Relaxed structures: Fm-3m NbN(100) on P21/c Ca3WO6(010)

9 cells of NbN(100) on 2 of Ca3WO6(010), with [011] along [001]; the film is strained by +3.6% and −2.8% in the plane and +0.1% along its normal. The learned potential PET-MAD placed the film on the substrate, for up to three pairs of terminations. DFT then relaxed up to 6 Å on each side of the interface, with the rest of the substrate held and the rest of the film rigid, and the same atoms of each slab alone.

The interface (42 Ca, 54 N, 54 Nb, 84 O and 14 W atoms), relaxed in r2SCAN+rVV10:
248
Lattice="5.4691 7.967 0 -5.5671 7.967 0 0 0 46.08" pbc="T T F"
O 0.606 3.938 6.97
O 0.557 11.905 6.97
O -4.338 8.17 7.057
O 1.181 8.17 7.057
O -2.255 9.738 7.507
O 3.264 9.738 7.507
Ca 2.671 3.963 7.647
Ca 2.622 11.93 7.647
Ca 0.148 5.954 7.693
Ca 0.099 13.921 7.693
Ca -0.004 2.08 7.958
Ca -0.053 10.047 7.958
O -3.104 6.21 8.135
O 2.414 6.21 8.135
W -2.885 8.122 8.156
W 2.633 8.122 8.156
O -1.1 7.691 8.682
O 4.418 7.691 8.682
O -1.005 4.571 9.247
O -1.054 12.538 9.247
O -3.63 8.54 9.737
O 1.888 8.54 9.737
O 1.608 3.686 9.764
O 1.559 11.653 9.764
O -0.615 2.21 10.387
O -0.664 10.177 10.387
Ca -2.704 5.79 10.482
Ca 2.814 5.791 10.482
W -0.005 3.988 10.734
W -0.054 11.956 10.734
Ca -0.116 8.006 10.777
Ca 5.402 8.006 10.777
O 0.58 5.817 11.052
O 0.531 13.784 11.052
Ca -2.862 10.164 11.203
Ca 2.656 10.164 11.203
O -1.567 4.345 11.843
O -1.616 12.312 11.843
O -1.887 7.401 12.081
O 3.631 7.401 12.081
O 0.896 3.417 12.383
O 0.847 11.384 12.383
O -4.381 8.371 12.669
O 1.137 8.371 12.669
Ca -0.129 6.024 13.338
Ca -0.178 13.991 13.338
O -2.18 9.762 13.374
O 3.338 9.762 13.374
Ca -2.784 3.983 13.685
Ca 2.735 3.984 13.685
W -2.808 7.967 13.685
W 2.71 7.967 13.685
Ca 0.08 1.944 14.033
O -3.436 6.172 13.996
O 2.082 6.172 13.996
Ca 0.031 9.911 14.033
O -1.235 7.563 14.701
O 4.283 7.563 14.701
O -0.945 4.55 14.987
O -0.994 12.517 14.987
O -3.729 8.534 15.289
O 1.789 8.534 15.289
O 1.548 3.579 15.575
O 1.5 11.546 15.575
Ca -2.703 5.927 16.243
Ca 2.815 5.927 16.243
O -0.653 2.189 16.28
O -0.702 10.156 16.28
Ca 0 0 16.591
W -0.024 3.984 16.591
Ca -0.049 7.967 16.591
W -0.074 11.951 16.591
O 0.604 5.778 16.902
Ca -2.913 10.007 16.939
Ca 2.605 10.007 16.939
O 0.555 13.745 16.902
O -1.597 4.388 17.607
O -1.647 12.355 17.607
O -1.887 7.401 17.893
O 3.631 7.401 17.893
O 0.896 3.417 18.195
O 0.847 11.384 18.195
O -4.381 8.371 18.481
O 1.137 8.371 18.481
Ca -0.129 6.024 19.149
Ca -0.178 13.991 19.149
O -2.18 9.762 19.186
O 3.338 9.762 19.186
Ca -2.784 3.983 19.497
Ca 2.735 3.984 19.497
W -2.808 7.967 19.497
W 2.71 7.967 19.497
Ca 0.08 1.944 19.844
O -3.436 6.172 19.808
O 2.082 6.172 19.808
Ca 0.031 9.911 19.844
O -1.235 7.563 20.512
O 4.283 7.563 20.512
O -0.945 4.55 20.799
O -0.994 12.517 20.799
O -3.766 8.496 21.109
O 1.785 8.507 21.101
O 1.49 3.586 21.257
O 1.441 11.589 21.327
O -0.798 2.182 21.982
Ca 2.824 5.817 22.023
Ca -2.771 5.991 22.1
O -0.546 10.076 22.164
W -0.063 3.91 22.389
Ca 0.005 7.869 22.433
W -0.094 11.969 22.407
Ca 5.403 8.007 22.479
Ca -2.843 9.996 22.575
Ca 2.474 10.105 22.656
O 0.452 13.764 22.683
O 0.717 5.639 22.972
O -1.756 12.046 23.341
O -1.601 4.413 23.386
O 0.978 3.013 23.68
O -1.907 7.641 23.773
O 3.744 6.998 23.855
O 0.915 11.573 24.027
O 1.245 8.579 24.22
O -4.344 7.996 24.423
O 3.506 9.687 24.646
Ca 0.032 13.911 25.046
Ca -0.365 6.124 25.075
W 2.767 8.012 25.126
Ca 2.194 4.297 25.233
Ca -0.568 10.31 25.299
Ca 0.175 1.79 25.442
Ca -2.514 3.742 25.421
W -2.811 7.913 25.536
O -2.805 5.988 25.773
O -2.966 9.87 25.753
O -0.185 3.993 25.906
O 1.825 6.544 25.931
O -0.877 8.162 25.993
O -1.301 12.421 26.016
O 4.561 7.836 26.206
N -0.571 5.986 27.707
N -3.005 7.87 27.651
N 0.174 1.746 27.832
N 0.717 13.198 27.841
N -2.341 3.375 27.856
Nb -0.255 3.922 27.916
N 2.017 4.222 27.866
Nb 3.516 8.821 27.855
N -1.016 10.305 27.936
Nb -2.707 5.692 28.006
Nb -0.69 8.043 28.021
Nb -3.118 10.12 28.036
Nb -1.298 12.522 27.964
Nb 0.225 15.455 28.011
Nb 1.579 6.328 28.091
N 1.33 8.576 28.133
N 3.72 6.709 28.248
Nb 0.993 10.982 28.213
Nb 0.145 1.452 29.942
Nb -3.007 7.609 29.943
Nb -0.459 5.942 29.96
Nb -2.373 3.396 30.066
Nb 2.035 3.995 30.08
N 3.487 9.192 30.142
Nb 0.768 12.961 30.085
N -0.161 3.699 30.156
N -2.566 5.524 30.233
N 1.658 6.212 30.244
N -0.806 8.144 30.207
N -3.338 9.757 30.195
Nb -1.253 10.399 30.175
N -1.428 12.659 30.203
N 0.346 15.182 30.196
Nb 3.688 6.953 30.333
Nb 1.427 8.472 30.274
N 0.978 10.687 30.269
N -0.562 5.857 32.243
N 0.185 1.666 32.254
N 2.009 4.173 32.327
N -2.96 7.716 32.255
N 0.668 13.184 32.323
Nb -0.134 3.803 32.444
Nb 1.538 6.433 32.414
Nb -5.181 7.444 32.432
Nb -0.707 7.991 32.404
N 1.398 8.706 32.447
Nb 3.607 9.008 32.388
N -1.135 10.181 32.356
N 3.143 11.263 32.354
Nb -1.346 12.403 32.357
Nb -2.692 5.552 32.471
N 3.743 6.702 32.47
Nb -3.293 9.901 32.452
Nb 0.931 10.959 32.466
Nb 0.112 1.401 34.566
N -0.208 3.614 34.566
Nb 1.935 4.057 34.566
N -2.672 5.385 34.566
Nb -0.528 5.827 34.566
N 1.615 6.27 34.566
Nb 3.758 6.713 34.566
Nb -2.992 7.598 34.566
N -0.849 8.04 34.566
Nb 1.295 8.483 34.566
N 3.438 8.926 34.566
N -3.312 9.811 34.566
Nb -1.169 10.254 34.566
N 0.974 10.696 34.566
Nb 3.118 11.139 34.566
N -1.489 12.467 34.566
Nb 0.654 12.909 34.566
N 0.334 15.122 34.566
N 0.119 1.412 36.729
N 1.942 4.068 36.729
N -0.521 5.838 36.729
N 3.765 6.723 36.729
N -2.985 7.608 36.729
N 1.302 8.494 36.729
N -1.162 10.264 36.729
N 3.125 11.149 36.729
N 0.661 12.92 36.729
Nb -0.2 3.625 36.912
Nb -2.663 5.396 36.912
Nb 1.623 6.281 36.912
Nb -0.84 8.052 36.912
Nb 3.446 8.937 36.912
Nb -3.304 9.822 36.912
Nb 0.983 10.707 36.912
Nb -1.481 12.478 36.912
Nb 0.342 15.133 36.912
Nb 0.113 1.398 38.835
Nb 1.936 4.053 38.835
Nb -0.527 5.824 38.835
Nb 3.759 6.709 38.835
Nb -2.991 7.594 38.835
Nb 1.296 8.479 38.835
Nb -1.168 10.25 38.835
Nb 3.119 11.135 38.835
Nb 0.655 12.905 38.835
N -0.206 3.612 39.104
N -2.67 5.382 39.104
N 1.617 6.268 39.104
N -0.847 8.038 39.104
N 3.44 8.923 39.104
N -3.31 9.809 39.104
N 0.976 10.694 39.104
N -1.487 12.464 39.104
N 0.336 15.12 39.104

The strained slab of Fm-3m NbN(100) alone (54 N and 54 Nb atoms), relaxed in r2SCAN+rVV10:
108
Lattice="5.4691 7.967 0 -5.5671 7.967 0 0 0 25.6" pbc="T T F"
N -2.362 3.68 7.057
N -3.007 8.018 7.131
N 0.617 13.412 7.142
N 0.112 1.895 7.162
N 1.905 4.475 7.239
N -0.528 6.319 7.248
N 3.763 7.291 7.154
N 1.272 8.958 7.244
N -1.163 10.783 7.252
Nb -0.264 4.095 7.481
Nb -2.693 5.823 7.469
Nb 1.67 6.73 7.498
Nb -5.142 7.665 7.471
Nb -0.905 8.56 7.506
Nb 3.414 9.501 7.473
Nb -3.296 10.205 7.492
Nb 1.009 11.249 7.479
Nb -1.54 13.061 7.497
Nb 0.123 1.731 9.443
Nb -2.393 3.586 9.4
Nb 3.731 7.077 9.432
Nb -3.093 8.071 9.448
Nb 0.612 13.325 9.43
Nb 1.817 4.592 9.495
N -2.671 5.846 9.543
Nb -0.453 6.127 9.484
Nb 1.151 8.998 9.482
N 3.382 9.331 9.548
Nb -1.141 10.566 9.488
N -0.254 3.913 9.568
N 1.596 6.834 9.604
N -5.194 7.513 9.589
N -0.933 8.328 9.58
N -3.325 10.338 9.571
N 0.949 11.178 9.602
N -1.54 12.824 9.58
N -2.351 3.693 11.63
N 0.13 1.935 11.657
N 1.94 4.581 11.693
N -0.509 6.353 11.681
N 3.767 7.239 11.659
N -3 8.116 11.662
N 1.301 9.029 11.685
N -1.146 10.782 11.687
N 0.668 13.459 11.658
Nb -0.215 4.147 11.809
Nb -2.647 5.934 11.838
Nb -5.134 7.723 11.841
Nb -0.845 8.566 11.806
Nb 3.463 9.482 11.839
Nb -3.275 10.37 11.84
Nb -1.462 13.013 11.832
Nb 1.651 6.859 11.857
Nb 1.003 11.29 11.862
Nb -0.018 1.549 13.903
N -0.338 3.762 13.903
Nb 1.805 4.204 13.903
N -2.801 5.532 13.903
Nb -0.658 5.975 13.903
N 1.485 6.417 13.903
Nb 3.628 6.86 13.903
Nb -3.122 7.745 13.903
N -0.978 8.188 13.903
Nb 1.165 8.63 13.903
N 3.308 9.073 13.903
N -3.442 9.958 13.903
Nb -1.299 10.401 13.903
N 0.845 10.843 13.903
Nb 2.988 11.286 13.903
N -1.619 12.614 13.903
Nb 0.524 13.056 13.903
N 0.204 15.27 13.903
N -0.011 1.559 16.065
N 1.812 4.215 16.065
N -0.651 5.985 16.065
N 3.635 6.87 16.065
N -3.114 7.756 16.065
N 1.172 8.641 16.065
N -1.291 10.411 16.065
N 2.995 11.297 16.065
N 0.532 13.067 16.065
Nb -0.33 3.773 16.249
Nb -2.793 5.543 16.249
Nb 1.493 6.428 16.249
Nb -0.97 8.199 16.249
Nb 3.316 9.084 16.249
Nb -3.434 9.969 16.249
Nb 0.853 10.854 16.249
Nb -1.61 12.625 16.249
Nb 0.212 15.281 16.249
Nb -0.017 1.545 18.172
Nb 1.806 4.2 18.172
Nb -0.657 5.971 18.172
Nb 3.629 6.856 18.172
Nb -3.12 7.741 18.172
Nb 1.166 8.627 18.172
Nb -1.297 10.397 18.172
Nb 2.989 11.282 18.172
Nb 0.526 13.053 18.172
N -0.336 3.759 18.44
N -2.799 5.53 18.44
N 1.487 6.415 18.44
N -0.976 8.185 18.44
N 3.31 9.071 18.44
N -3.44 9.956 18.44
N 0.847 10.841 18.44
N -1.617 12.611 18.44
N 0.206 15.267 18.44

The interface (42 Ca, 54 N, 54 Nb, 84 O and 14 W atoms), relaxed in r2SCAN+rVV10:
248
Lattice="5.4691 7.967 0 -5.5671 7.967 0 0 0 46.08" pbc="T T F"
O -1.769 7.2 6.649
O 3.749 7.2 6.649
O -4.421 8.273 7.169
O 1.097 8.273 7.169
O -2.166 9.749 7.792
O 3.352 9.749 7.792
Ca -0.033 6.349 7.931
W -2.775 7.961 7.907
W 2.743 7.961 7.907
Ca -0.083 14.316 7.931
Ca -2.67 3.916 8.238
Ca -2.719 11.883 8.238
O -3.375 6.034 8.342
O 2.144 6.034 8.342
Ca 0.05 1.694 8.629
Ca 0.001 9.661 8.629
O -1.287 7.63 9.225
O 4.231 7.63 9.225
O -0.809 4.478 9.255
O -0.858 12.445 9.255
O -3.789 8.348 9.738
O 1.729 8.349 9.738
O 1.512 3.42 9.918
O 1.463 11.387 9.918
Ca -2.743 6.134 10.562
Ca 2.775 6.134 10.562
O -0.697 2.172 10.758
O -0.746 10.14 10.758
W -0.03 3.963 10.992
W -0.079 11.93 10.992
Ca -0.06 7.935 11.059
Ca -0.109 15.902 11.059
O 0.619 5.74 11.275
Ca -2.952 9.872 11.296
Ca 2.566 9.872 11.296
O 0.57 13.707 11.275
O -1.601 4.434 11.927
O -1.65 12.401 11.927
O -1.887 7.401 12.292
O 3.631 7.401 12.292
O 0.896 3.417 12.594
O 0.847 11.384 12.594
O -4.381 8.371 12.88
O 1.137 8.371 12.88
Ca -0.129 6.024 13.548
Ca -0.178 13.991 13.548
O -2.18 9.762 13.585
O 3.338 9.762 13.585
Ca -2.784 3.983 13.896
Ca 2.735 3.984 13.896
W -2.808 7.967 13.896
W 2.71 7.967 13.896
Ca 0.08 1.944 14.243
O -3.436 6.172 14.207
O 2.082 6.172 14.207
Ca 0.031 9.911 14.243
O -1.235 7.563 14.911
O 4.283 7.563 14.911
O -0.945 4.55 15.197
O -0.994 12.517 15.197
O -3.729 8.534 15.499
O 1.789 8.534 15.499
O 1.548 3.579 15.785
O 1.5 11.546 15.785
O -0.653 2.189 16.49
Ca -2.703 5.927 16.454
Ca 2.815 5.927 16.454
O -0.702 10.156 16.49
Ca 0 0 16.801
W -0.024 3.984 16.801
Ca -0.049 7.967 16.801
W -0.074 11.951 16.801
O 0.604 5.778 17.112
Ca -2.913 10.007 17.149
Ca 2.605 10.007 17.149
O 0.555 13.745 17.112
O -1.597 4.388 17.817
O -1.647 12.355 17.817
O -1.887 7.401 18.103
O 3.631 7.401 18.103
O 0.896 3.417 18.405
O 0.847 11.384 18.405
O -4.381 8.371 18.691
O 1.137 8.371 18.691
Ca -0.129 6.024 19.359
O -2.18 9.762 19.396
O 3.338 9.762 19.396
Ca -0.178 13.991 19.359
Ca -2.784 3.983 19.707
Ca 2.735 3.984 19.707
W -2.808 7.967 19.707
W 2.71 7.967 19.707
O -3.436 6.172 20.018
O 2.082 6.172 20.018
Ca 0.08 1.944 20.055
Ca 0.031 9.911 20.055
O -1.235 7.563 20.723
O 4.283 7.563 20.723
O -0.945 4.55 21.009
O -0.994 12.517 21.009
O 1.771 8.538 21.286
O -3.762 8.561 21.264
O 1.489 3.628 21.527
O 1.55 11.608 21.596
O -0.623 10.166 22.206
Ca -2.681 5.795 22.26
Ca 2.751 5.899 22.293
O -0.623 2.143 22.414
Ca -0.062 15.822 22.544
W -0.034 3.97 22.641
W -0.065 11.942 22.635
Ca -0.056 7.993 22.663
Ca -2.897 10.106 22.718
Ca 2.57 10.036 22.887
O 0.499 5.786 22.973
O 0.626 13.703 23.021
O -1.635 12.313 23.621
O -1.595 4.192 23.807
O -1.847 7.145 23.971
O 3.794 7.242 23.985
O 1.042 3.517 24.174
O 1.62 8.336 24.22
O -4.25 8.527 24.194
O 0.886 11.298 24.202
O -1.761 9.656 24.591
Ca -0.282 5.875 25.207
W -2.772 8.193 25.267
Ca -0.132 13.908 25.301
Ca -0.13 1.991 25.512
W 2.875 7.656 25.574
Ca -2.664 11.56 25.578
Ca 2.492 11.989 25.749
Ca 0.317 9.498 25.754
O 3.219 5.808 26.131
O -3.399 6.461 26.098
O 2.826 9.553 26.123
O 4.765 7.893 26.228
O 1.15 7.237 26.337
O -3.662 9.633 26.38
O -1.379 8.163 26.52
N -0.106 13.67 28.015
N -0.408 2.108 28.082
N -1.804 10.949 28.118
N 2.488 11.895 28.136
N 1.319 4.757 28.16
Nb 3.315 5.423 28.327
Nb -3.432 6.079 28.343
N 3.088 7.561 28.263
Nb 5.226 7.894 28.308
N 0.683 9.303 28.306
Nb -0.666 4.204 28.372
N -1.197 6.37 28.421
Nb 0.935 7.045 28.431
Nb 2.867 9.742 28.381
Nb -3.798 10.305 28.391
Nb 0.171 11.564 28.387
N -3.61 8.191 28.523
Nb -1.357 8.529 28.501
Nb -0.622 2.036 30.33
Nb 2.465 11.702 30.333
Nb 0.03 13.519 30.274
Nb 1.362 4.55 30.427
Nb -1.898 10.989 30.39
N -0.875 4.293 30.548
N -3.339 5.895 30.521
Nb -1.282 6.544 30.544
Nb 2.975 7.341 30.459
N 5.217 7.777 30.48
Nb 0.669 9.046 30.465
N 0.333 11.294 30.537
N 1.568 2.343 30.561
N 3.448 5.204 30.561
N 0.873 6.766 30.62
N -1.501 8.808 30.65
N 2.761 9.535 30.586
Nb -3.613 8.091 30.684
N -0.49 1.958 32.617
N 2.502 11.884 32.64
N -0.05 13.577 32.558
Nb -0.736 4.149 32.749
N 1.312 4.858 32.658
Nb -3.405 6.12 32.728
N 3.114 7.481 32.677
N 0.749 9.324 32.677
N -1.804 10.947 32.674
Nb -0.225 15.723 32.715
Nb 1.569 2.642 32.77
Nb 3.417 5.317 32.823
N -1.211 6.392 32.769
Nb 0.913 7.099 32.754
N -3.55 8.367 32.821
Nb -1.329 8.703 32.781
Nb 2.852 9.749 32.824
Nb 0.342 11.495 32.808
Nb -0.6 1.887 34.9
N 1.543 2.329 34.9
N -0.921 4.1 34.9
Nb 1.223 4.543 34.9
N 3.366 4.985 34.9
N -3.384 5.87 34.9
Nb -1.241 6.313 34.9
N 0.903 6.756 34.9
Nb 3.046 7.198 34.9
N 5.189 7.641 34.9
Nb -3.704 8.083 34.9
N -1.561 8.526 34.9
Nb 0.582 8.969 34.9
N 2.726 9.411 34.9
Nb -1.881 10.739 34.9
N 0.262 11.182 34.9
Nb 2.405 11.624 34.9
Nb -0.058 13.395 34.9
N -0.593 1.897 37.063
N 1.23 4.553 37.063
N -1.234 6.324 37.063
N 3.053 7.209 37.063
N -3.697 8.094 37.063
N 0.59 8.979 37.063
N -1.874 10.75 37.063
N 2.413 11.635 37.063
N -0.051 13.405 37.063
Nb 1.551 2.34 37.246
Nb -0.912 4.111 37.246
Nb 3.374 4.996 37.246
Nb -3.376 5.881 37.246
Nb 0.911 6.767 37.246
Nb 5.197 7.652 37.246
Nb -1.553 8.537 37.246
Nb 2.734 9.422 37.246
Nb 0.27 11.193 37.246
Nb -0.599 1.883 39.169
Nb 1.224 4.539 39.169
Nb -1.24 6.309 39.169
Nb 3.047 7.194 39.169
Nb -3.703 8.08 39.169
Nb 0.584 8.965 39.169
Nb -1.88 10.735 39.169
Nb 2.406 11.621 39.169
Nb -0.057 13.391 39.169
N 1.545 2.327 39.438
N -0.919 4.097 39.438
N 3.368 4.983 39.438
N -3.382 5.868 39.438
N 0.905 6.753 39.438
N 5.191 7.638 39.438
N -1.559 8.524 39.438
N 2.728 9.409 39.438
N 0.264 11.179 39.438
